Relaxed structures: Cu(111) on Mg-ended KMgF3(001) (cubic perovskite structure)

The metal film is strained to fit the substrate, and the learned potential PET-MAD placed it. DFT then relaxed the substrate's upper half and the film's two nearest planes, with the rest of the film rigid.

The substrate's slab alone (45 F, 15 K and 15 Mg atoms), relaxed in r2SCAN+rVV10:
75
Lattice="3.9621 7.9243 0 -7.9243 3.9621 0 0 0 29.9365" pbc="T T F"
F -1.981 1.981 5.5
F -5.943 5.943 5.5
F -1.981 5.943 5.5
F 1.981 5.943 5.5
F -1.981 9.905 5.5
K 0 0 5.567
K -3.962 3.962 5.567
K 0 3.962 5.567
K -3.962 7.924 5.567
K 0 7.924 5.567
F -3.962 1.981 7.494
Mg -1.981 1.981 7.466
F 0 1.981 7.494
F -5.943 3.962 7.494
F -1.981 3.962 7.494
F 1.981 3.962 7.494
Mg -5.943 5.943 7.466
F -3.962 5.943 7.494
Mg -1.981 5.943 7.466
F 0 5.943 7.494
Mg 1.981 5.943 7.466
F -1.981 7.924 7.494
F 1.981 7.924 7.494
F -3.962 9.905 7.494
Mg -1.981 9.905 7.466
K 0 0 9.465
F -1.981 1.981 9.465
K -3.962 3.962 9.465
K 0 3.962 9.465
F -5.943 5.943 9.465
F -1.981 5.943 9.465
F 1.981 5.943 9.465
K -3.962 7.924 9.465
K 0 7.924 9.465
F -1.981 9.905 9.465
Mg -1.981 1.981 11.44
Mg -5.943 5.943 11.44
Mg -1.981 5.943 11.44
Mg 1.981 5.943 11.44
Mg -1.981 9.905 11.44
F -3.962 1.981 11.457
F 0 1.981 11.457
F -5.943 3.962 11.457
F -1.981 3.962 11.457
F 1.981 3.962 11.457
F -3.962 5.943 11.457
F 0 5.943 11.457
F -1.981 7.924 11.457
F 1.981 7.924 11.457
F -3.962 9.905 11.457
F -1.981 1.981 13.423
F -5.943 5.943 13.423
F -1.981 5.943 13.423
F 1.981 5.943 13.423
F -1.981 9.905 13.423
K 0 0 13.481
K -3.962 3.962 13.481
K 0 3.962 13.481
K -3.962 7.924 13.481
K 0 7.924 13.481
Mg -1.981 1.981 15.359
Mg -5.943 5.943 15.359
Mg -1.981 5.943 15.359
Mg 1.981 5.943 15.359
Mg -1.981 9.905 15.359
F -3.962 1.981 15.472
F 0 1.981 15.472
F -5.943 3.962 15.472
F -1.981 3.962 15.472
F 1.981 3.962 15.472
F -3.962 5.943 15.472
F 0 5.943 15.472
F -1.981 7.924 15.472
F 1.981 7.924 15.472
F -3.962 9.905 15.472

The strained film alone (60 Cu atoms), relaxed in r2SCAN+rVV10:
60
Lattice="3.9621 7.9243 0 -7.9243 3.9621 0 0 0 29.9365" pbc="T T F"
Cu -0.944 0.86 17.725
Cu -2.793 2.445 17.725
Cu -0.415 3.237 17.725
Cu -4.642 4.03 17.725
Cu 1.962 4.03 17.725
Cu -2.264 4.822 17.725
Cu -6.491 5.614 17.725
Cu 0.113 5.614 17.725
Cu -4.113 6.407 17.725
Cu 2.49 6.407 17.725
Cu -1.736 7.199 17.725
Cu 0.641 7.992 17.725
Cu -3.585 8.784 17.725
Cu -1.208 9.577 17.725
Cu -3.057 11.161 17.725
Cu 0.033 1.892 19.804
Cu -4.194 2.685 19.804
Cu -1.816 3.477 19.804
Cu -6.043 4.27 19.804
Cu 0.561 4.27 19.804
Cu -3.665 5.062 19.804
Cu -1.288 5.855 19.804
Cu -5.514 6.647 19.804
Cu 1.089 6.647 19.804
Cu -3.137 7.439 19.804
Cu 3.466 7.439 19.804
Cu -0.76 8.232 19.804
Cu -4.986 9.024 19.804
Cu 1.617 9.024 19.804
Cu -2.609 9.817 19.804
Cu -1.369 2.137 21.886
Cu -5.595 2.929 21.886
Cu 1.008 2.929 21.886
Cu -3.218 3.722 21.886
Cu -7.444 4.514 21.886
Cu -0.841 4.514 21.886
Cu -5.067 5.307 21.886
Cu 1.536 5.307 21.886
Cu -2.69 6.099 21.886
Cu -0.313 6.891 21.886
Cu -4.539 7.684 21.886
Cu 2.065 7.684 21.886
Cu -2.162 8.476 21.886
Cu 0.216 9.269 21.886
Cu -4.011 10.061 21.886
Cu -0.929 0.816 23.942
Cu -2.778 2.401 23.942
Cu -0.401 3.193 23.942
Cu -4.627 3.986 23.942
Cu 1.977 3.986 23.942
Cu -2.25 4.778 23.942
Cu -6.476 5.571 23.942
Cu 0.128 5.571 23.942
Cu -4.099 6.363 23.942
Cu 2.505 6.363 23.942
Cu -1.721 7.156 23.942
Cu 0.656 7.948 23.942
Cu -3.57 8.74 23.942
Cu -1.193 9.533 23.942
Cu -3.042 11.118 23.942
